Relaxed crystal structures

PtSe2 (P-3m1), relaxed in vdW-DF-cx:
{"group": "P-3m1", "cell": {"a": 3.771, "c": 4.878}, "sites": [["Pt", "1a", 0, 0, 0], ["Se", "2d", "1/3", "2/3", 0.2632]]}

TiSe2 (P-3m1), relaxed in vdW-DF-cx:
{"group": "P-3m1", "cell": {"a": 3.49, "c": 5.948}, "sites": [["Ti", "1a", 0, 0, 0], ["Se", "2d", "1/3", "2/3", 0.261]]}
